Relaxed structures: P63/mmc Ti2GaC(0001) on R-3c InF3(10-14)

10 cells of Ti2GaC(0001) on 2 of InF3(10-14), with [1-100] along [1-210]; the film is strained by +0.1% and −4.2% in the plane and +1.2% along its normal. The learned potential PET-MAD placed the film on the substrate, for up to three pairs of terminations. DFT then relaxed up to 6 Å on each side of the interface, with the rest of the substrate held and the rest of the film rigid, and the same atoms of each slab alone.

The interface (20 C, 84 F, 20 Ga, 28 In and 40 Ti atoms), relaxed in r2SCAN+rVV10:
192
Lattice="5.0827 0 0 0 15.343 0 0 0 46.08" pbc="T T F"
F 1.116 3.408 6.663
F 3.954 7.295 6.701
F 1.116 11.08 6.663
F 3.954 14.966 6.701
In 0.065 2.79 8.168
In 5.019 6.635 8.179
In 0.065 10.462 8.168
In 5.019 14.307 8.179
F 0.828 0.858 8.297
F 4.273 4.696 8.273
F 0.828 8.529 8.297
F 4.273 12.367 8.273
F 3.441 2.084 9.086
F 1.65 5.92 9.085
F 3.441 9.755 9.086
F 1.65 13.592 9.085
F 0.933 3.143 10.023
F 4.158 6.971 10.037
F 0.933 10.815 10.023
F 4.158 14.642 10.037
F 1.75 0.426 11.014
In 2.567 2.33 10.991
F 3.331 4.262 11.008
In 2.513 6.166 10.993
F 1.75 8.097 11.014
In 2.567 10.002 10.991
F 3.331 11.933 11.008
In 2.513 13.838 10.993
F 4.245 1.588 11.935
F 0.838 5.421 11.935
F 4.245 9.259 11.935
F 0.838 13.093 11.935
F 1.673 2.641 12.849
F 3.409 6.476 12.849
F 1.673 10.312 12.849
F 3.409 14.148 12.849
In 0 1.873 13.817
F 4.277 3.791 13.817
In 0 5.709 13.817
F 0.805 7.627 13.817
In 0 9.544 13.817
F 4.277 11.462 13.817
In 0 13.38 13.817
F 0.805 15.298 13.817
F 3.409 1.105 14.785
F 1.673 4.941 14.785
F 3.409 8.777 14.785
F 1.673 12.612 14.785
F 0.868 2.172 15.684
F 4.215 6.008 15.684
F 0.868 9.844 15.684
F 4.215 13.68 15.684
In 2.541 1.405 16.652
F 3.347 3.323 16.652
In 2.541 5.24 16.652
F 1.736 7.158 16.652
In 2.541 9.076 16.652
F 3.347 10.994 16.652
In 2.541 12.912 16.652
F 1.736 14.83 16.652
F 4.215 0.637 17.62
F 0.868 4.473 17.62
F 4.215 8.308 17.62
F 0.868 12.144 17.62
F 1.673 1.704 18.518
F 3.409 5.54 18.518
F 1.673 9.376 18.518
F 3.409 13.211 18.518
In 0 0.936 19.486
F 4.277 2.854 19.486
In 0 4.772 19.486
F 0.805 6.69 19.486
In 0 8.608 19.486
F 4.277 10.526 19.486
In 0 12.444 19.486
F 0.805 14.362 19.486
F 3.409 0.169 20.454
F 1.673 4.004 20.454
F 3.409 7.84 20.454
F 1.673 11.676 20.454
F 4.17 5.127 21.308
F 0.866 1.208 21.355
F 0.891 8.916 21.367
F 4.215 12.724 21.353
In 2.536 0.464 22.329
F 3.386 2.384 22.308
In 2.533 4.344 22.32
F 1.633 6.219 22.327
In 2.541 8.052 22.32
In 2.517 12.021 22.299
F 3.338 10.044 22.394
F 1.64 13.891 22.45
F 0.938 3.512 23.256
F 4.159 14.97 23.293
F 4.219 7.39 23.365
F 0.955 11.292 23.41
F 3.491 4.628 24.11
F 3.527 12.204 24.121
F 1.622 0.634 24.182
F 1.754 8.321 24.231
In 4.485 10.274 24.514
In 4.509 2.608 24.568
In 0.332 14.283 24.953
In 0.026 7.501 25.357
F 2.706 3.023 27.037
F 0.17 4.493 27.001
F 2.71 6.067 26.98
F 2.709 9.196 26.984
F 0.175 10.785 26.99
F 2.745 12.243 27.002
F 2.755 15.32 27.011
F 0.203 1.476 27.059
Ti 4.416 6.055 28.232
Ti 1.916 7.632 28.236
Ti 1.893 1.493 28.297
Ti 4.431 3.025 28.298
Ti 1.881 4.553 28.269
Ti 4.409 9.213 28.27
Ti 1.873 10.723 28.277
Ti 4.427 12.245 28.281
Ti 1.916 13.783 28.254
Ti 4.435 15.326 28.288
C 3.604 1.488 29.437
C 1.058 3.031 29.431
C 3.593 4.571 29.416
C 1.049 6.103 29.375
C 3.582 7.637 29.37
C 1.049 9.172 29.384
C 3.599 10.715 29.41
C 1.055 12.25 29.412
C 3.579 13.778 29.418
C 1.059 15.305 29.424
Ti 0.205 7.638 30.538
Ti 0.223 1.5 30.598
Ti 2.759 3.04 30.594
Ti 0.216 4.577 30.576
Ti 2.749 6.11 30.559
Ti 2.744 9.165 30.567
Ti 0.219 10.704 30.579
Ti 2.751 12.242 30.586
Ti 0.214 13.774 30.578
Ti 2.754 15.302 30.593
Ga 1.94 1.5 32.761
Ga 4.482 3.035 32.761
Ga 1.94 4.569 32.761
Ga 4.482 6.103 32.761
Ga 1.94 7.638 32.761
Ga 4.482 9.172 32.761
Ga 1.94 10.706 32.761
Ga 4.482 12.241 32.761
Ga 1.94 13.775 32.761
Ga 4.482 15.309 32.761
Ti 0.23 1.499 34.937
Ti 2.772 3.034 34.937
Ti 0.23 4.568 34.937
Ti 2.772 6.102 34.937
Ti 0.23 7.636 34.937
Ti 2.772 9.171 34.937
Ti 0.23 10.705 34.937
Ti 2.772 12.239 34.937
Ti 0.23 13.774 34.937
Ti 2.772 15.308 34.937
C 3.61 1.498 36.095
C 1.068 3.033 36.095
C 3.61 4.567 36.095
C 1.068 6.101 36.095
C 3.61 7.635 36.095
C 1.068 9.17 36.095
C 3.61 10.704 36.095
C 1.068 12.238 36.095
C 3.61 13.773 36.095
C 1.068 15.307 36.095
Ti 1.908 1.499 37.264
Ti 4.449 3.033 37.264
Ti 1.908 4.567 37.264
Ti 4.449 6.102 37.264
Ti 1.908 7.636 37.264
Ti 4.449 9.17 37.264
Ti 1.908 10.705 37.264
Ti 4.449 12.239 37.264
Ti 1.908 13.773 37.264
Ti 4.449 15.307 37.264
Ga 0.21 1.499 39.421
Ga 2.752 3.033 39.421
Ga 0.21 4.568 39.421
Ga 2.752 6.102 39.421
Ga 0.21 7.636 39.421
Ga 2.752 9.171 39.421
Ga 0.21 10.705 39.421
Ga 2.752 12.239 39.421
Ga 0.21 13.774 39.421
Ga 2.752 15.308 39.421

The strained slab of P63/mmc Ti2GaC(0001) alone (20 C, 20 Ga and 40 Ti atoms), relaxed in r2SCAN+rVV10:
80
Lattice="5.0827 0 0 0 15.343 0 0 0 25.6" pbc="T T F"
Ti 1.875 1.499 7.199
Ti 4.416 3.033 7.199
Ti 1.875 4.567 7.199
Ti 4.416 6.101 7.199
Ti 1.875 7.636 7.199
Ti 4.416 9.17 7.199
Ti 1.875 10.704 7.199
Ti 4.416 12.239 7.199
Ti 1.875 13.773 7.199
Ti 4.416 15.307 7.199
C 3.576 1.499 8.348
C 1.035 3.033 8.348
C 3.576 4.567 8.348
C 1.035 6.101 8.348
C 3.576 7.636 8.348
C 1.035 9.17 8.348
C 3.576 10.704 8.348
C 1.035 12.239 8.348
C 3.576 13.773 8.348
C 1.035 15.307 8.348
Ti 0.196 1.499 9.524
Ti 2.738 3.033 9.524
Ti 0.196 4.567 9.524
Ti 2.738 6.101 9.524
Ti 0.196 7.636 9.524
Ti 2.738 9.17 9.524
Ti 0.196 10.704 9.524
Ti 2.738 12.239 9.524
Ti 0.196 13.773 9.524
Ti 2.738 15.307 9.524
Ga 1.919 1.499 11.725
Ga 4.46 3.034 11.725
Ga 1.919 4.568 11.725
Ga 4.46 6.102 11.725
Ga 1.919 7.636 11.725
Ga 4.46 9.171 11.725
Ga 1.919 10.705 11.725
Ga 4.46 12.239 11.725
Ga 1.919 13.774 11.725
Ga 4.46 15.308 11.725
Ti 0.209 1.498 13.9
Ti 2.75 3.033 13.9
Ti 0.209 4.567 13.9
Ti 2.75 6.101 13.9
Ti 0.209 7.635 13.9
Ti 2.75 9.17 13.9
Ti 0.209 10.704 13.9
Ti 2.75 12.238 13.9
Ti 0.209 13.773 13.9
Ti 2.75 15.307 13.9
C 3.588 1.497 15.058
C 1.047 3.031 15.058
C 3.588 4.566 15.058
C 1.047 6.1 15.058
C 3.588 7.634 15.058
C 1.047 9.169 15.058
C 3.588 10.703 15.058
C 1.047 12.237 15.058
C 3.588 13.771 15.058
C 1.047 15.306 15.058
Ti 1.886 1.498 16.227
Ti 4.427 3.032 16.227
Ti 1.886 4.566 16.227
Ti 4.427 6.101 16.227
Ti 1.886 7.635 16.227
Ti 4.427 9.169 16.227
Ti 1.886 10.703 16.227
Ti 4.427 12.238 16.227
Ti 1.886 13.772 16.227
Ti 4.427 15.306 16.227
Ga 0.189 1.498 18.384
Ga 2.73 3.032 18.384
Ga 0.189 4.567 18.384
Ga 2.73 6.101 18.384
Ga 0.189 7.635 18.384
Ga 2.73 9.169 18.384
Ga 0.189 10.704 18.384
Ga 2.73 12.238 18.384
Ga 0.189 13.772 18.384
Ga 2.73 15.307 18.384
